Relaxed structures: amorphous Ni80P20

A learned potential made each cell by melting and quenching, and DFT then relaxed it at 0 K.

A cell of the glass, with its volume free (Ni80P20), relaxed in r2SCAN:
100
Lattice="10.2635 0 0 0 10.2635 0 0 0 10.2635" pbc="T T T"
Ni 6.182 0.601 0.033
Ni 1.118 4.969 0.003
Ni 1.775 7.37 0.061
Ni 4.498 4.014 0.31
Ni 4.243 7.252 0.394
Ni 8.741 4.868 0.586
Ni 9.683 8.59 0.557
Ni 2.368 9.685 0.644
P 6.58 5.298 0.718
Ni 6.616 7.537 0.732
P 1.174 1.232 0.851
Ni 2.249 3.106 0.998
Ni 4.052 1.463 1.281
Ni 9.729 2.724 1.281
Ni 4.712 9.262 1.538
Ni 7.616 9.622 1.46
Ni 2.973 5.457 1.571
Ni 10.128 6.556 1.792
Ni 9.756 0.347 1.865
Ni 7.592 1.889 1.991
P 3.051 7.892 2.09
P 5.892 0.628 2.285
Ni 6.054 3.786 2.301
Ni 0.674 4.439 2.362
Ni 5.274 6.141 2.378
Ni 7.807 6.284 2.448
Ni 1.012 8.614 2.41
P 3.789 3.584 2.464
Ni 1.27 1.951 2.957
Ni 8.508 4.073 3.02
Ni 8.945 8.338 3.002
Ni 2.716 0.001 3.068
Ni 6.475 8.259 3.067
Ni 1.776 6.448 3.258
Ni 4.808 2.028 3.602
Ni 7.523 0.186 3.759
Ni 9.196 1.97 3.79
P 6.753 5.123 3.972
Ni 4.938 9.837 3.977
Ni 2.285 3.953 4.073
Ni 9.928 5.777 4.108
Ni 0.068 10.224 4.089
Ni 3.162 8.135 4.315
P 0.135 3.634 4.372
Ni 4.621 4.442 4.394
Ni 6.964 2.888 4.567
Ni 5.401 6.894 4.67
Ni 0.498 7.95 4.741
Ni 7.899 6.827 4.967
P 8.743 9.022 5.046
P 1.9 9.81 5.138
Ni 3.344 1.136 5.194
Ni 6.592 8.914 5.414
Ni 0.889 1.809 5.489
Ni 2.192 5.974 5.521
Ni 5.919 0.948 5.682
Ni 8.725 4.219 5.747
Ni 8.329 0.977 5.876
P 5.253 2.955 6
Ni 6.305 4.961 6.109
P 3.915 7.189 6.139
Ni 3.143 3.328 6.241
Ni 0.858 4.173 6.409
Ni 4.282 9.341 6.356
Ni 10.148 6.47 6.468
Ni 10.213 9.752 6.582
Ni 1.939 8.153 6.692
P 8.108 5.991 7.014
Ni 6.036 7.244 7.14
Ni 8.342 8.235 7.064
Ni 2.195 0.306 7.219
Ni 4.016 5.36 7.16
Ni 4.404 1.385 7.474
P 1.539 2.348 7.515
Ni 9.492 2.377 7.45
Ni 6.307 9.792 7.689
P 8.638 0.206 7.961
Ni 7.042 1.78 8.048
Ni 1.714 5.963 8.002
Ni 5.246 3.587 8.09
Ni 7.476 4.239 8.096
Ni 3.717 7.55 8.311
Ni 9.773 4.929 8.374
Ni 0.149 8.042 8.434
Ni 2.819 3.705 8.709
P 2.133 9.033 8.791
Ni 5.554 5.802 9.133
Ni 7.929 6.629 9.084
P 5.793 8.202 9.121
Ni 0.42 0.149 9.161
Ni 4.253 9.773 9.182
Ni 2.691 1.387 9.397
Ni 0.624 2.711 9.443
P 8.791 3.159 9.427
Ni 7.87 9.034 9.399
P 4.819 2.027 9.516
P 3.242 5.642 9.55
P 9.956 6.557 9.907
Ni 8.583 1.075 10.032
Ni 6.778 3.165 10.234

A cell of the glass, with its volume free (Ni80P20), relaxed in r2SCAN:
100
Lattice="10.2698 0 0 0 10.2698 0 0 0 10.2698" pbc="T T T"
Ni 4.702 8.448 0.238
P 0.116 3.527 0.27
P 5.831 4.375 0.282
Ni 1.055 5.712 0.328
Ni 2.476 3.673 0.448
Ni 7.988 3.919 0.546
Ni 0.273 8.103 0.536
Ni 2.699 9.881 0.639
Ni 4.222 6.067 0.713
Ni 1.182 1.697 1.118
Ni 9.049 6.109 1.073
Ni 7.358 7.973 1.152
P 3.355 1.81 1.295
Ni 9.089 2.087 1.44
P 9.854 10.194 1.384
Ni 5.072 0.426 1.514
Ni 2.472 7.533 1.607
Ni 7.616 0.173 1.726
Ni 4.422 3.95 1.844
Ni 6.5 2.596 1.948
Ni 6.45 5.632 2.007
P 5.467 7.55 2.016
Ni 0.121 4.269 2.26
Ni 2.421 5.3 2.277
Ni 0.451 6.736 2.611
Ni 0.996 9.085 2.619
Ni 8.047 4.172 2.935
Ni 3.962 8.856 2.87
Ni 2.585 0.556 3.013
Ni 1.978 2.934 3.07
Ni 8.266 6.882 3.191
Ni 0.191 1.103 3.263
Ni 4.415 2.116 3.313
Ni 4.315 6.346 3.267
P 6.289 0.846 3.373
Ni 6.446 8.836 3.476
Ni 8.973 9.428 3.529
Ni 8.177 1.838 3.711
P 3.523 4.131 3.903
Ni 5.742 4.264 3.953
P 9.418 5.265 4.121
Ni 2.24 7.52 4.209
Ni 1.362 5.166 4.346
Ni 10.143 3.151 4.477
Ni 4.737 0.221 4.788
P 2.8 9.585 4.83
Ni 6.446 6.41 4.865
Ni 10.018 7.31 4.923
P 7.963 8.115 4.958
Ni 0.694 9.518 4.975
Ni 1.766 1.527 5.146
Ni 6.185 2.276 5.132
Ni 7.218 0.048 5.341
Ni 7.861 4.061 5.329
Ni 4.41 8.043 5.338
Ni 9.501 1.007 5.45
Ni 3.809 5.572 5.394
Ni 3.869 2.856 5.699
P 1.508 6.529 6.068
Ni 9.919 5.159 6.28
Ni 5.706 4.332 6.533
Ni 1.98 4.366 6.476
Ni 6.643 8.264 6.614
Ni 9.068 9.124 6.58
Ni 2.158 8.498 6.738
P 5.362 6.521 6.765
P 5.475 10.146 6.797
Ni 3.386 0.46 6.89
Ni 7.809 2.022 6.908
Ni 0.023 2.734 6.865
Ni 0.958 0.396 7.212
P 2.215 2.363 7.165
P 8.444 4.007 7.414
Ni 7.516 6.016 7.437
Ni 5.403 1.979 7.503
Ni 3.244 6.428 7.463
Ni 4.5 8.441 7.911
P 9.25 0.585 8.016
Ni 7.143 0.017 8.103
Ni 3.754 3.724 8.122
Ni 0.924 6.267 8.134
Ni 0.244 8.516 8.379
Ni 6.655 3.693 8.652
Ni 1.232 3.807 8.701
P 2.483 9.659 8.695
Ni 5.121 5.772 8.779
Ni 9.353 5.064 9.049
Ni 6.817 7.986 8.965
Ni 4.728 0.255 9.137
Ni 9.103 2.512 9.073
Ni 2.595 1.591 9.162
P 2.849 5.394 9.317
P 8.998 7.234 9.353
Ni 2.552 7.657 9.512
Ni 0.532 0.283 9.644
Ni 8.672 9.475 9.849
Ni 7.179 5.945 9.912
Ni 7.027 1.623 10.008
Ni 4.78 2.528 10.057
P 6.476 9.77 10.221

A cell of the glass, with its volume free (Ni80P20), relaxed in r2SCAN:
100
Lattice="10.2488 0 0 0 10.2488 0 0 0 10.2488" pbc="T T T"
Ni 5.933 2.427 0.027
Ni 5.926 8.764 0.029
Ni 1.735 7.928 0.071
Ni 3.488 2.564 0.601
Ni 1.997 0.515 0.707
Ni 10.108 9.558 0.688
P 3.504 8.901 0.891
P 9.38 3.879 1.033
Ni 10.141 1.715 1.113
Ni 0.744 5.617 1.124
Ni 7.014 4.555 1.204
Ni 4.639 4.615 1.32
Ni 7.935 8.6 1.341
Ni 6.263 0.543 1.538
P 2.525 4.411 1.508
Ni 8.693 6.215 1.581
Ni 7.854 2.394 1.674
P 0.173 7.657 1.682
Ni 6.24 6.876 1.814
P 8.519 0.359 2.12
Ni 3.608 6.904 2.066
Ni 5.128 8.902 2.298
Ni 5.51 2.673 2.37
Ni 1.848 8.94 2.416
Ni 3.719 0.649 2.459
Ni 0.767 3.479 2.538
P 1.605 1.356 2.702
Ni 3.149 2.972 3.091
Ni 8.708 4.235 3.127
Ni 9.746 9.102 3.242
P 6.886 5.461 3.293
Ni 7.161 9.522 3.534
Ni 9.77 1.449 3.568
Ni 2.184 5.204 3.612
Ni 0.096 6.61 3.576
Ni 7.989 7.28 3.606
Ni 4.792 5.002 3.671
P 5.429 0.657 3.785
Ni 7.308 1.771 3.962
Ni 5.59 7.399 4.101
Ni 3.537 8.895 4.139
P 3.498 6.734 4.312
P 0.224 4.568 4.399
Ni 1.412 0.171 4.538
Ni 5.032 2.75 4.648
Ni 6.942 3.981 4.828
Ni 1.518 2.943 5.11
Ni 1.563 7.791 5.149
Ni 3.741 0.839 5.236
P 9.602 8.047 5.167
Ni 9.132 3.074 5.255
Ni 8.72 10.168 5.301
Ni 8.806 5.675 5.44
Ni 5.613 9.409 5.429
Ni 6.166 5.925 5.796
Ni 3.559 5.044 5.856
Ni 7.54 7.945 5.857
P 10.231 1.398 5.967
P 3.522 2.826 6.156
Ni 1.103 5.466 6.196
P 2.672 9.416 6.227
Ni 4.033 7.555 6.292
Ni 6.153 1.423 6.359
Ni 0.448 9.609 6.725
Ni 5.443 3.791 6.866
P 7.177 9.794 6.903
Ni 1.974 1.364 6.967
Ni 7.885 3.788 7.101
Ni 9.764 7.348 7.233
Ni 8.477 1.238 7.461
P 9.55 5.119 7.467
Ni 4.38 9.814 7.479
Ni 0.057 3.06 7.576
Ni 7.615 6.221 7.645
Ni 1.915 7.792 7.644
Ni 2.408 3.766 7.8
P 2.949 5.923 7.844
Ni 5.08 5.985 7.825
Ni 6.093 8.138 7.919
Ni 4.236 1.928 8.152
P 6.608 2.502 8.256
Ni 8.313 9.012 8.648
Ni 6.307 0.399 8.736
Ni 0.935 5.746 8.738
Ni 2.326 9.924 8.721
P 0.306 8.958 8.805
Ni 0.175 0.942 8.99
Ni 6.636 4.562 9.104
Ni 3.924 7.99 9.103
P 2.23 1.877 9.173
Ni 4.369 4.136 9.209
Ni 8.548 2.748 9.459
Ni 8.945 5.129 9.578
Ni 7.339 6.947 9.848
Ni 9.639 7.348 9.882
Ni 1.085 3.543 10.041
Ni 4.335 0.36 10.111
Ni 2.898 5.796 10.101
Ni 5.207 6.298 10.106
Ni 8.136 0.55 10.217

A cell of the glass, with its volume free (Ni80P20), relaxed in r2SCAN:
100
Lattice="10.2414 0 0 0 10.2414 0 0 0 10.2414" pbc="T T T"
P 4.036 8.394 0.16
P 6.58 5.011 0.279
P 6.062 1.384 0.358
Ni 6.099 9.239 0.488
P 0.102 3.038 0.644
Ni 0.147 6.038 0.573
Ni 2.051 1.859 0.744
Ni 2.047 4.343 0.698
Ni 2.594 6.831 0.841
Ni 8.341 9.403 0.808
Ni 0.131 0.266 0.851
Ni 8.454 1.709 0.941
Ni 4.501 5.02 0.899
Ni 7.866 7.04 0.879
Ni 2.225 9.368 1.044
Ni 8.551 4.453 1.109
Ni 6.451 3.23 1.514
Ni 0.059 8.189 1.771
Ni 4.837 7.307 1.975
Ni 4.413 9.656 2.103
Ni 4.578 1.926 2.218
Ni 6.666 0.544 2.313
Ni 6.524 5.78 2.344
Ni 0.307 4.414 2.492
P 1.214 6.441 2.537
P 2.722 0.856 2.553
Ni 0.29 1.894 2.608
Ni 7.119 8.395 2.773
Ni 2.571 3.202 2.898
Ni 3.246 5.594 2.875
Ni 9.026 10.208 2.899
Ni 8.968 6.414 3.074
Ni 1.143 9.827 3.137
P 7.829 4.376 3.246
Ni 2.86 8.048 3.24
Ni 8.139 2.255 3.269
Ni 5.295 4.12 3.539
P 5.158 8.55 3.829
P 5.959 1.782 3.957
Ni 4.161 0.326 4.239
Ni 0.646 7.752 4.197
P 0.781 3.228 4.262
P 8.787 8.502 4.253
Ni 1.858 1.339 4.596
Ni 1.376 5.383 4.572
Ni 9.284 4.413 4.816
P 3.513 4.679 4.806
Ni 7.657 0.269 4.927
Ni 4.056 2.616 4.93
Ni 7.072 5.654 4.869
Ni 4.542 6.721 4.866
Ni 9.558 1.973 5.24
Ni 7.083 3.165 5.199
Ni 6.87 7.984 5.213
Ni 10.216 9.954 5.165
Ni 2.357 9.177 5.397
Ni 9.265 6.701 5.563
Ni 4.893 9.151 6.048
Ni 5.716 1.283 6.079
Ni 1.991 3.359 6.061
Ni 5.336 4.645 6.091
Ni 1.374 7.048 6.395
Ni 3.32 0.952 6.48
P 3.437 7.639 6.664
Ni 8.668 8.909 6.658
Ni 0.333 4.943 6.861
Ni 3.138 5.445 6.876
Ni 0.948 1.227 7.005
P 7.695 6.632 7.002
Ni 8.008 1.721 7.147
Ni 8.105 4.371 7.054
P 6.822 9.939 7.114
Ni 5.568 6.902 7.217
Ni 0.796 9.113 7.209
P 9.911 2.948 7.286
P 6.248 3.123 7.341
Ni 3.971 3.201 7.549
Ni 9.74 7.012 7.971
Ni 3.068 9.318 8.005
Ni 5.397 1.387 8.444
P 3.114 1.462 8.539
Ni 5.348 9.034 8.465
Ni 5.45 4.853 8.633
Ni 1.699 3.144 8.661
Ni 7.562 8.168 8.714
Ni 1.482 5.76 8.799
Ni 3.612 6.976 8.784
Ni 9.553 9.644 8.863
Ni 7.899 5.745 9.029
Ni 9.687 1.788 9.11
Ni 9.778 4.275 9.131
Ni 1.465 0.316 9.197
Ni 7.469 0.431 9.174
P 3.32 4.732 9.174
Ni 7.297 3.119 9.324
Ni 1.296 8.098 9.388
Ni 5.747 6.961 9.916
P 9.456 7.815 9.973
Ni 4.209 2.841 10.118
Ni 4.037 0.363 10.159

A cell of the glass, with its volume free (Ni80P20), relaxed in r2SCAN:
100
Lattice="10.2576 0 0 0 10.2576 0 0 0 10.2576" pbc="T T T"
Ni 7.037 3.905 0.026
P 3.913 7.569 0.182
Ni 6.106 7.016 0.379
Ni 10.105 5.647 0.735
Ni 0.654 9.577 0.663
Ni 4.538 3.865 0.832
Ni 8.078 1.729 0.941
Ni 8.843 7.9 1.023
P 5.876 2.128 1.142
Ni 1.913 3.657 1.177
P 2.445 0.589 1.395
Ni 2.773 6.037 1.372
Ni 6.877 9.476 1.649
P 9.018 10.144 1.622
Ni 7.883 5.538 1.736
Ni 0.498 1.548 1.833
Ni 9.264 3.642 1.892
Ni 4.536 0.243 2.022
P 0.822 7.166 1.974
Ni 4.786 8.027 2.15
Ni 2.493 8.551 2.072
Ni 5.213 5.661 2.238
Ni 6.87 3.572 2.572
P 3.339 4.473 2.778
Ni 6.966 7.426 2.789
Ni 6.579 1.186 2.997
Ni 4.573 2.663 2.972
Ni 0.955 5.071 2.976
Ni 0.284 9.165 3.005
Ni 9.318 6.93 3.211
Ni 8.865 1.35 3.374
Ni 2.168 2.778 3.436
Ni 2.502 0.299 3.512
P 0.007 3.017 3.604
Ni 8.237 9.276 3.607
P 6.798 5.508 3.723
Ni 3.005 6.422 3.848
Ni 5.897 9.286 3.859
P 3.728 8.783 4.012
Ni 8.813 4.703 4.189
Ni 4.755 0.906 4.514
Ni 4.813 4.683 4.453
Ni 0.788 1.384 4.842
Ni 5.45 7.085 4.767
Ni 6.435 2.858 4.877
Ni 0.565 6.417 4.985
P 9.529 8.147 5.098
Ni 1.267 9.192 5.157
Ni 7.07 0.652 5.33
Ni 3.634 2.771 5.45
Ni 0.909 3.972 5.403
Ni 9.308 0.007 5.538
Ni 8.84 2.53 5.461
Ni 3.114 7.812 5.83
Ni 7.443 8.606 5.796
Ni 2.918 0.506 5.871
Ni 6.911 5.236 5.879
P 2.358 5.788 5.958
Ni 4.962 9.303 6.127
P 9.028 4.543 6.402
P 1.767 2.294 6.538
P 5.249 3.772 6.516
Ni 8.723 6.739 6.724
Ni 4.501 5.819 6.754
Ni 5.407 1.537 6.864
P 6.269 7.186 6.866
Ni 0.705 7.882 6.985
Ni 0.708 0.517 7.264
Ni 7.292 3.315 7.338
Ni 0.548 5.458 7.328
Ni 8.29 1.118 7.446
Ni 2.771 4.13 7.387
Ni 10.168 2.908 7.567
Ni 2.641 9.258 7.627
Ni 9.072 9.182 7.736
Ni 6.584 9.798 7.781
Ni 3.205 1.735 8.022
Ni 2.552 6.727 7.976
P 4.516 0.016 8.292
Ni 4.714 7.922 8.255
Ni 6.414 5.526 8.409
Ni 5.041 3.462 8.633
Ni 8.874 4.74 8.658
Ni 7.374 7.773 8.67
P 0.777 9.132 8.808
Ni 9.789 7.112 8.993
P 8.407 2.566 9.123
Ni 6.465 1.508 9.288
Ni 9.802 0.86 9.377
Ni 1.54 5.036 9.43
Ni 4.12 5.639 9.437
P 3.015 3.455 9.545
Ni 7.913 9.79 9.832
Ni 1.722 1.65 9.923
P 8.01 6.161 9.972
Ni 3.013 9.548 9.972
Ni 10.214 3.249 10.071
Ni 1.604 7.467 10.106
Ni 5.457 9.39 10.078
Ni 4.162 1.5 10.228

A cell of the glass, with its volume free (Ni80P20), relaxed in r2SCAN:
100
Lattice="10.2527 0 0 0 10.2527 0 0 0 10.2527" pbc="T T T"
P 8.779 3.435 0.044
Ni 9.563 5.543 0.131
Ni 6.652 8.394 0.091
Ni 5.464 1.724 0.159
Ni 4.245 7.431 0.204
Ni 6.449 4.092 0.296
Ni 8.207 0.065 0.38
Ni 9.317 8.044 0.422
Ni 2.688 5.402 0.549
P 1.418 1.363 0.596
Ni 2.336 9.597 0.571
Ni 7.328 6.231 1.067
Ni 4.163 3.512 1.186
Ni 0.084 10.037 1.448
Ni 7.48 2.157 1.486
Ni 3.463 1.055 1.725
Ni 9.926 2.189 1.736
Ni 4.951 5.718 1.765
P 0.73 7.938 1.89
P 5.848 7.67 2.007
Ni 6.196 0.057 2.053
Ni 2.013 2.977 2.059
Ni 8.664 4.337 2.117
Ni 0.833 5.082 2.239
Ni 4.167 8.965 2.177
P 5.308 2.031 2.366
Ni 2.62 7.101 2.417
Ni 7.858 8.544 2.393
P 8.455 0.511 2.523
Ni 9.319 6.661 2.454
Ni 6.267 3.943 2.669
P 3.038 4.926 2.672
Ni 1.969 9.519 2.985
Ni 6.802 6.216 3.451
Ni 9.965 8.71 3.65
Ni 4.446 0.507 3.833
Ni 10.197 0.793 3.809
Ni 0.421 3.114 3.806
Ni 4.001 3.288 3.752
Ni 2.222 1.51 3.914
Ni 5.864 8.508 4.025
P 7.914 3.831 4.082
Ni 4.294 6.101 4.119
Ni 6.567 1.88 4.177
Ni 9.69 5.269 4.256
Ni 7.909 10.086 4.505
Ni 2.001 4.967 4.552
Ni 3.432 8.48 4.59
Ni 8.401 7.351 4.772
Ni 5.964 4.381 4.979
Ni 1.137 7.268 5.008
Ni 8.757 2.173 5.143
P 1.325 9.529 5.082
Ni 4.704 2.229 5.773
Ni 2.388 2.942 5.785
Ni 5.533 10.151 5.767
Ni 3.077 0.402 5.872
Ni 0.271 3.757 6.006
P 3.213 6.785 5.962
P 7.111 8.64 5.975
Ni 0.654 1.154 6.052
Ni 8.246 4.596 6.137
Ni 5.552 6.897 6.075
P 9.774 6.263 6.208
Ni 9.587 9.035 6.209
Ni 3.996 4.75 6.382
Ni 6.812 2.699 6.657
Ni 1.543 5.678 6.902
Ni 7.595 0.444 7.01
P 6.21 4.98 7.012
Ni 3.97 8.661 7.005
Ni 7.822 6.866 7.143
Ni 1.573 8.463 7.16
Ni 9.084 2.412 7.439
P 3.451 2.345 7.558
P 9.732 0.388 7.723
Ni 5.136 0.988 7.881
Ni 6.091 8.725 7.903
Ni 1.266 2.443 7.991
Ni 10.008 4.454 8.139
Ni 2.601 0.291 8.213
Ni 3.406 6.553 8.265
Ni 10.066 7.051 8.268
Ni 5.26 3.506 8.414
Ni 2.914 4.203 8.636
Ni 7.727 4.638 8.591
Ni 8.44 8.963 8.554
Ni 5.931 6.409 8.741
P 3.035 8.588 8.986
Ni 7.374 2.157 9.073
P 1.273 5.541 9.135
P 6.609 0.106 9.232
Ni 0.505 9.506 9.206
P 8.042 6.848 9.343
Ni 9.852 1.566 9.61
Ni 3.143 2.042 9.752
P 4.598 5.114 9.841
Ni 4.584 9.816 9.972
Ni 1.486 7.437 10.12
Ni 0.882 3.607 10.227
